Relaxed point defects in AlGa2AsTe3 (Cc)

Each is one defect in a periodic cell, named by the atoms that it adds and removes. Nearby atoms may have rearranged, and its site needn't be the most stable one. Unless it was free, the lattice is the bulk crystal's, which may come from another functional.

Ga in place of one Te atom (Al8As8Ga17Te23, charge +3), loosely relaxed in r2SCAN+rVV10:
56
Lattice="0.0083 0 11.6047 -8.2602 -8.3337 5.8009 8.2602 -8.3337 -5.8009" pbc="T T T"
Te 6.226 -9.285 -4.305
Te 4.213 -7.366 -1.448
Te 4.103 -11.287 -1.298
Al 4.123 -5.212 -0.066
Ga 0.069 -9.441 0.033
Te 6.017 -9.307 1.357
As 1.969 -13.486 1.466
Te 2.141 -9.245 1.497
Te -2.089 -13.708 1.584
Te 2.014 -5.362 1.598
Al 2.124 -11.427 2.816
Al -2.075 -3.168 2.839
Ga -2.221 -11.457 2.919
Ga -2.043 -7.2 2.905
Ga 1.95 -3.093 2.938
Ga 6.285 -7.191 2.981
Te -0.196 -15.721 4.246
Te 3.924 -7.283 4.237
Te -4.27 -7.357 4.336
As -0.071 -3.151 4.334
As -4.171 -11.472 4.397
As 4.077 -11.472 4.352
Te -0.059 -11.42 4.498
Te -0.001 -7.499 4.533
Ga 4.22 -9.463 5.738
Ga 4.064 -5.187 5.831
Al 0.007 -5.134 5.801
Ga -0.07 -13.7 5.902
Ga -3.906 -9.494 5.884
Ga -4.239 -5.194 5.891
Ga 0.082 -1.197 5.861
Ga -0.994 -9.404 6.366
As -2.124 -13.557 7.23
Te -6.229 -9.293 7.177
Te 1.854 -9.341 7.212
As 2.033 -5.145 7.243
Te 2.101 -13.744 7.418
Te -2.08 -5.335 7.421
Al -2.006 -11.584 8.648
Ga 2.113 -7.106 8.749
Al 2.074 -3.111 8.668
Ga 1.981 -11.492 8.776
Ga -6.133 -7.124 8.76
Ga -2.139 -3.053 8.778
Te -0.221 -7.329 10.008
As -0.054 -11.415 10.138
Te -4 -7.342 10.13
Te 0.13 -15.675 10.197
Te -4.112 -11.211 10.217
Te -0.007 -2.938 10.328
Al -0.005 -13.49 11.537
Al -4.091 -5.189 11.541
Ga -0.105 -5.229 11.628
Te -2.249 -9.341 12.947
Te -6.056 -9.312 13.056
As -2.105 -5.205 13.061

Ga in place of one Te atom (Al8As8Ga17Te23, charge -3), loosely relaxed in r2SCAN+rVV10:
56
Lattice="0.0083 0 11.6047 -8.2602 -8.3337 5.8009 8.2602 -8.3337 -5.8009" pbc="T T T"
Te 6.289 -9.377 -4.313
Te 4.225 -7.34 -1.42
Te 4.155 -11.473 -1.269
Al 4.158 -5.138 -0.098
Ga 0.099 -9.449 0.024
As 2.034 -13.503 1.394
Te 6.057 -9.416 1.408
Te 2.207 -9.366 1.45
Te -2.041 -13.658 1.564
Te 2.09 -5.314 1.565
Al 2.105 -11.529 2.84
Ga 6.287 -7.203 2.849
Ga -2.151 -11.399 2.929
Ga -2.009 -7.17 2.942
Al -2.052 -3.214 2.881
Ga 1.931 -3.033 2.943
Te -4.331 -7.309 4.213
Te 0.167 -7.285 4.245
Te -0.173 -15.706 4.262
As -4.182 -11.444 4.315
As 4.13 -11.445 4.278
Te 3.999 -7.339 4.26
As -0.057 -3.23 4.387
Te -0.002 -11.299 4.474
Ga -0.086 -13.581 5.821
Ga 4.219 -9.536 5.806
Ga -4.056 -9.432 5.759
Ga 4.053 -5.23 5.837
Ga 0.032 -1.239 5.834
Al -0.192 -5.256 5.889
Ga -3.881 -5.387 6.135
Te -6.349 -9.262 7.105
Te 1.912 -9.271 7.14
As -2.113 -13.505 7.217
As 2.008 -5.181 7.189
Te -1.985 -9.222 7.262
Te 2.064 -13.623 7.375
Ga -1.952 -5.841 7.588
Ga -2.107 -3.551 8.49
Al -2.023 -11.452 8.576
Al 2.073 -3.174 8.62
Ga -6.151 -7.108 8.692
Ga 2.166 -7.11 8.705
Ga 2.041 -11.354 8.79
Te -0.183 -7.302 10.021
As -0.05 -11.413 10.115
Te 0.092 -15.621 10.16
Te -4.105 -11.317 10.227
Te -4.053 -7.286 10.157
Te 0 -2.977 10.243
Al 0.061 -13.443 11.516
Al -4.12 -5.09 11.506
Ga -0.07 -5.194 11.631
Te -2.219 -9.31 12.924
Te -6.091 -9.345 13.026
As -2.115 -5.204 13.019

Al in place of one Te atom (Al9As8Ga16Te23, charge +1), relaxed in r2SCAN+rVV10:
56
Lattice="0.0083 0 11.6047 -8.2602 -8.3337 5.8009 8.2602 -8.3337 -5.8009" pbc="T T T"
Te 6.308 -9.332 -4.325
Te 4.233 -7.332 -1.419
Te 4.156 -11.281 -1.293
Al 4.135 -5.144 -0.076
Ga 0.098 -9.485 0.043
Te 6.024 -9.31 1.36
As 1.97 -13.495 1.503
Te 2.141 -9.259 1.548
Te -2.103 -13.708 1.573
Te 2.023 -5.347 1.59
Al -2.031 -3.178 2.836
Ga -2.32 -11.459 2.905
Al 2.076 -11.432 2.874
Ga 2.036 -3.043 2.897
Ga -2.118 -7.204 2.955
Ga 6.237 -7.153 2.96
Te -0.175 -15.74 4.22
Te -4.453 -7.241 4.193
Te 3.899 -7.323 4.261
As -0.006 -3.17 4.308
As 4.052 -11.452 4.389
As -4.273 -11.425 4.359
Te -0.178 -11.396 4.532
Te -0.166 -7.581 4.694
Ga -3.796 -9.341 5.747
Ga 4.217 -9.465 5.838
Al 0.003 -5.154 5.789
Ga 4.079 -5.164 5.766
Ga 0.082 -1.21 5.845
Ga -0.145 -13.711 5.884
Ga -4.263 -5.206 5.868
Al -1.376 -9.579 6.448
Te -6.182 -9.28 7.099
Te 1.897 -9.359 7.226
As 2.042 -5.181 7.201
As -2.142 -13.515 7.269
Te 2.053 -13.698 7.36
Te -2.092 -5.314 7.409
Al -1.795 -11.34 8.455
Al 2.048 -3.167 8.625
Ga -6.101 -7.177 8.736
Ga 2.162 -7.133 8.733
Ga 2.017 -11.477 8.812
Ga -2.185 -3.052 8.784
Te -0.174 -7.36 10.016
Te -3.997 -11.247 10.122
Te -3.983 -7.34 10.144
Te 0.074 -15.682 10.191
As -0.007 -11.474 10.188
Te -0.026 -2.971 10.299
Al -4.092 -5.187 11.544
Al 0.011 -13.508 11.562
Ga -0.106 -5.252 11.626
Te -2.242 -9.331 12.942
Te -6.06 -9.354 13.034
As -2.097 -5.226 13.071

Al in place of one Te atom (Al9As8Ga16Te23, charge +3), loosely relaxed in r2SCAN+rVV10:
56
Lattice="0.0083 0 11.6047 -8.2602 -8.3337 5.8009 8.2602 -8.3337 -5.8009" pbc="T T T"
Te 6.204 -9.287 -4.303
Te 4.204 -7.37 -1.453
Te 4.096 -11.292 -1.286
Al 4.122 -5.21 -0.074
Ga 0.072 -9.448 0.024
Te 6.014 -9.297 1.356
As 1.958 -13.492 1.463
Te 2.133 -9.242 1.503
Te -2.098 -13.72 1.588
Te 2.011 -5.356 1.597
Al 2.132 -11.429 2.803
Al -2.089 -3.165 2.844
Ga -2.261 -11.463 2.909
Ga -2.059 -7.207 2.907
Ga 1.951 -3.081 2.93
Ga 6.273 -7.185 2.994
Te -0.199 -15.735 4.228
Te 3.906 -7.282 4.235
As -0.074 -3.148 4.327
As 4.067 -11.474 4.355
As -4.173 -11.448 4.423
Te -4.259 -7.39 4.359
Te -0.078 -11.465 4.487
Te -0.005 -7.49 4.54
Ga 4.211 -9.462 5.733
Ga 4.065 -5.177 5.821
Al 0.003 -5.116 5.817
Ga -0.081 -13.747 5.927
Ga -4.246 -5.209 5.887
Ga 0.08 -1.198 5.863
Ga -3.745 -9.502 5.955
Al -0.863 -9.467 6.265
As -2.134 -13.552 7.239
Te 1.825 -9.351 7.238
Te -6.148 -9.293 7.155
As 2.037 -5.123 7.247
Te 2.1 -13.759 7.435
Te -2.088 -5.321 7.427
Al -2.004 -11.499 8.564
Al 2.074 -3.094 8.692
Ga 1.967 -11.515 8.804
Ga -6.129 -7.135 8.754
Ga 2.097 -7.079 8.762
Ga -2.146 -3.04 8.783
Te -0.235 -7.322 10.013
As -0.083 -11.417 10.13
Te -3.993 -7.326 10.127
Te 0.13 -15.668 10.19
Te -4.103 -11.21 10.193
Te -0.019 -2.922 10.339
Al -0.02 -13.491 11.536
Al -4.097 -5.188 11.551
Ga -0.113 -5.219 11.634
Te -2.248 -9.343 12.94
Te -6.054 -9.318 13.049
As -2.111 -5.205 13.071

Al in place of one Te atom (Al9As8Ga16Te23, charge -1), loosely relaxed in r2SCAN+rVV10:
56
Lattice="0.0083 0 11.6047 -8.2602 -8.3337 5.8009 8.2602 -8.3337 -5.8009" pbc="T T T"
Te 6.299 -9.354 -4.296
Te 4.247 -11.385 -1.285
Te 4.386 -7.331 -1.316
Al 4.205 -5.066 -0.075
Ga 0.293 -9.492 0.068
Al 5.735 -9.258 1.212
As 2.038 -13.567 1.408
Te 2.1 -5.308 1.54
Te -2.041 -13.662 1.592
Te 2.44 -9.361 1.562
Ga 6.089 -7.285 2.722
Al -1.973 -3.238 2.796
Al 2.137 -11.581 2.885
Ga -2.128 -11.417 2.961
Ga -1.964 -7.184 2.966
Ga 2.008 -3.077 2.958
Te -0.127 -15.609 4.193
Te -4.324 -7.375 4.219
As -4.214 -11.411 4.273
As -0.02 -3.17 4.311
As 4.09 -11.533 4.392
Te 0.154 -7.333 4.352
Te 3.919 -7.295 4.35
Te 0.026 -11.309 4.5
Ga -4.045 -9.498 5.837
Ga 4.236 -9.519 5.82
Al 0.041 -5.18 5.76
Ga -0.359 -1.178 5.757
Ga -0.101 -13.585 5.871
Ga -4.154 -5.328 5.875
Ga 4.058 -5.212 5.896
Te -6.362 -9.315 7.145
Te 1.961 -9.329 7.225
As -2.121 -13.442 7.274
Te -1.942 -9.282 7.265
As 2.042 -5.199 7.303
Te 2.07 -13.715 7.429
Te -2.031 -5.402 7.43
Ga -2.308 -2.939 8.524
Al 1.999 -3.111 8.608
Al -1.993 -11.435 8.66
Ga -6.069 -7.171 8.743
Ga 2.05 -11.446 8.792
Ga 2.276 -7.186 8.797
Te -0.039 -15.68 10.072
Te -0.044 -7.364 10.101
As 0.026 -11.454 10.189
Te -3.978 -7.367 10.189
Te -0.108 -2.973 10.202
Te -4.103 -11.291 10.307
Al 0.03 -13.556 11.495
Al -4.113 -5.209 11.566
Ga -0.076 -5.191 11.621
Te -6.367 -9.348 12.946
Te -2.07 -9.327 12.956
As -2.1 -5.26 13.031

Te in place of one As atom (Al16As15Ga32Te49, charge +1), relaxed in r2SCAN+rVV10:
112
Lattice="4.1405 8.3337 11.6055 -4.1405 8.3337 -11.6055 -16.5288 0 -0.0028" pbc="T T T"
Te -14.322 7.338 -10.205
Te -6.081 7.315 -10.157
Ga -18.535 9.492 -8.662
Ga -10.263 9.492 -8.658
Te -12.595 9.316 -7.357
Te -4.337 9.314 -7.363
As -4.21 5.223 -7.264
Te -16.407 9.349 -7.266
Te -8.143 9.348 -7.253
As -12.437 5.246 -7.234
Te -16.572 5.323 -7.1
Te -8.255 5.309 -7.132
Al -16.516 11.512 -5.897
Al -8.237 11.524 -5.906
Ga -4.063 7.181 -5.762
Ga -12.493 11.401 -5.754
Ga -4.22 11.4 -5.76
Ga -12.315 7.208 -5.727
Te -14.669 7.344 -4.469
Te -6.396 7.344 -4.469
As -14.533 11.446 -4.38
As -6.26 11.446 -4.383
Te -10.187 7.32 -4.333
Te -1.953 7.32 -4.338
Te -10.318 11.347 -4.244
Te -2.062 11.348 -4.229
Al -10.299 5.143 -2.988
Al -2.043 5.144 -2.988
Al -14.456 13.491 -3.019
Al -6.145 13.485 -3.018
Ga -14.421 9.486 -2.883
Ga -6.114 9.484 -2.891
Ga -10.421 13.588 -2.875
Ga -2.159 13.597 -2.855
Ga -14.556 5.274 -2.843
Ga -6.282 5.272 -2.846
Te -16.737 9.314 -1.566
Te -8.462 9.298 -1.589
As -16.593 5.223 -1.468
As -8.321 5.222 -1.467
Te -12.285 9.356 -1.484
As -12.469 13.604 -1.503
As -4.19 13.559 -1.469
Te -4.018 9.343 -1.449
Te -8.235 13.679 -1.36
Te -12.38 5.307 -1.333
Te -4.119 5.307 -1.325
Te -16.519 13.649 -1.338
Al -12.547 11.544 -0.214
Al -16.505 3.188 -0.093
Al -8.233 3.187 -0.089
Ga -8.149 11.404 -0.089
Al -4.081 11.521 -0.106
Ga -16.461 7.178 0.038
Ga -8.182 7.167 0.046
Ga -0.114 11.401 0.037
Ga -12.346 15.536 0.044
Ga -4.058 15.514 0.039
Ga -12.489 3.064 0.053
Ga -4.219 3.061 0.055
Te -10.533 7.31 1.349
Te -2.264 7.352 1.34
Te -14.668 15.687 1.338
Te -6.39 15.687 1.344
As -14.525 3.106 1.428
As -6.257 3.106 1.433
Te -14.338 7.308 1.444
Te -10.374 11.417 1.443
As -2.128 11.443 1.436
Te -6.07 7.317 1.456
Te -10.316 2.996 1.562
Te -2.053 3.019 1.573
Te -14.481 11.349 1.573
Te -6.144 11.355 1.587
Al -14.441 5.138 2.804
Al -6.168 5.139 2.807
Al -2.038 13.482 2.807
Ga -2.152 5.267 2.948
Ga -1.98 9.484 2.936
Ga -14.579 13.611 2.945
Al -10.309 13.653 2.939
Ga -10.424 5.215 2.963
Ga -6.277 13.62 2.955
Ga -10.246 9.25 3.132
Te -4.306 9.317 4.248
As -12.465 5.211 4.331
As -4.189 5.225 4.327
Te -12.629 9.303 4.261
Te -8.044 9.375 4.362
Te 0.141 9.356 4.352
Te -8.251 5.309 4.466
Te 0.014 5.314 4.469
Al -8.238 11.537 5.744
Al 0.029 11.522 5.717
Ga -4.058 7.172 5.839
Ga -12.356 7.149 5.859
Ga -12.488 11.393 5.877
Ga -4.211 11.397 5.858
Te -6.389 7.347 7.144
Te 1.849 7.346 7.149
Te -10.217 7.323 7.228
Te -1.934 7.323 7.241
As -6.246 11.443 7.24
As 2.002 11.437 7.247
Te -10.319 11.351 7.385
Te -2.05 11.359 7.378
Ga -6.121 9.487 8.745
Ga 2.141 9.479 8.754
Te -8.458 9.323 10.038
Te -0.191 9.315 10.05
Te -12.259 9.356 10.147
Te -3.994 9.358 10.144

As in place of one Te atom (Al16As17Ga32Te47, charge -1), relaxed in r2SCAN+rVV10:
112
Lattice="4.1405 8.3337 11.6055 -4.1405 8.3337 -11.6055 -16.5288 0 -0.0028" pbc="T T T"
Te -14.35 7.313 -10.154
Te -6.082 7.305 -10.164
Ga -18.527 9.51 -8.673
Ga -10.287 9.51 -8.67
Te -12.627 9.327 -7.382
Te -4.336 9.32 -7.363
As -12.468 5.232 -7.268
As -4.2 5.23 -7.271
Te -8.159 9.363 -7.264
Te -16.42 9.349 -7.248
Te -16.519 5.301 -7.139
Te -8.26 5.302 -7.135
Al -16.501 11.539 -5.926
Al -8.247 11.528 -5.9
Ga -12.333 7.201 -5.771
Ga -4.072 7.186 -5.758
Ga -12.498 11.423 -5.786
Ga -4.228 11.406 -5.759
Te -14.661 7.345 -4.453
Te -6.404 7.346 -4.453
Te -10.207 7.304 -4.367
Te -1.944 7.299 -4.354
As -14.528 11.448 -4.388
As -6.265 11.445 -4.377
Te -2.051 11.364 -4.251
Te -10.333 11.361 -4.248
Al -2.04 5.133 -2.987
Al -10.312 5.152 -2.972
Al -14.43 13.476 -3.005
Al -6.177 13.477 -2.996
Ga -14.395 9.498 -2.875
Ga -6.137 9.491 -2.865
Ga -10.427 13.605 -2.86
Ga -2.158 13.601 -2.859
Ga -14.528 5.269 -2.828
Ga -6.322 5.263 -2.823
Te -16.724 9.315 -1.562
Te -8.461 9.321 -1.562
As -16.585 5.222 -1.472
Te -12.285 9.357 -1.452
Te -4.01 9.366 -1.459
As -12.458 13.566 -1.471
As -4.194 13.563 -1.474
Te -8.145 1.079 -1.437
As -8.345 5.204 -1.437
Te -12.377 5.28 -1.313
Te -4.126 5.296 -1.336
Te -16.515 13.639 -1.343
Te -8.256 13.653 -1.336
Al -16.464 3.193 -0.085
Al -12.364 11.529 -0.099
Al -4.106 11.53 -0.095
Al -8.425 3.195 0.03
Ga -16.458 7.174 0.04
Ga -8.214 7.173 0.041
Ga -8.361 11.403 0.043
Ga -0.088 11.398 0.048
Ga -12.326 15.533 0.028
Ga -4.073 15.516 0.041
Ga -4.26 3.062 0.066
Ga -12.268 3.064 0.2
Te -2.267 7.352 1.34
Te -14.659 15.688 1.342
Te -6.406 15.688 1.339
As -14.463 3.108 1.406
As -6.309 3.113 1.423
Te -10.525 7.337 1.352
Te -6.079 7.298 1.444
As -10.391 11.435 1.433
As -2.126 11.442 1.429
Te -14.343 7.301 1.454
As -10.294 2.988 1.6
Te -2.051 3.033 1.552
Te -14.447 11.367 1.563
Te -6.189 11.368 1.563
Al -14.416 5.119 2.808
Ga -10.416 5.08 2.788
Al -6.191 5.131 2.816
Al -10.298 13.476 2.801
Al -2.039 13.476 2.81
Ga -10.255 9.464 2.932
Ga -1.998 9.487 2.941
Ga -14.55 13.611 2.95
Ga -2.156 5.266 2.95
Ga -6.294 13.611 2.953
Te -12.587 9.315 4.24
Te -4.33 9.318 4.243
As -12.412 5.218 4.283
As -4.196 5.227 4.326
Te 0.129 9.365 4.345
Te -8.297 5.31 4.423
Te -8.134 9.365 4.351
Te 0.019 5.31 4.459
Al -8.228 11.53 5.715
Al 0.026 11.53 5.715
Ga -12.302 7.154 5.81
Ga -4.067 7.176 5.843
Ga -12.476 11.392 5.854
Ga -4.234 11.395 5.865
Te 1.892 7.348 7.137
Te -6.399 7.352 7.139
Te -1.941 7.311 7.25
As 2.01 11.437 7.232
Te -10.209 7.323 7.264
As -6.262 11.442 7.254
Te -10.31 11.365 7.373
Te -2.056 11.365 7.371
Ga 2.142 9.485 8.748
Ga -6.126 9.479 8.769
Te -0.193 9.315 10.046
Te -12.257 9.364 10.143
Te -8.435 9.362 10.097
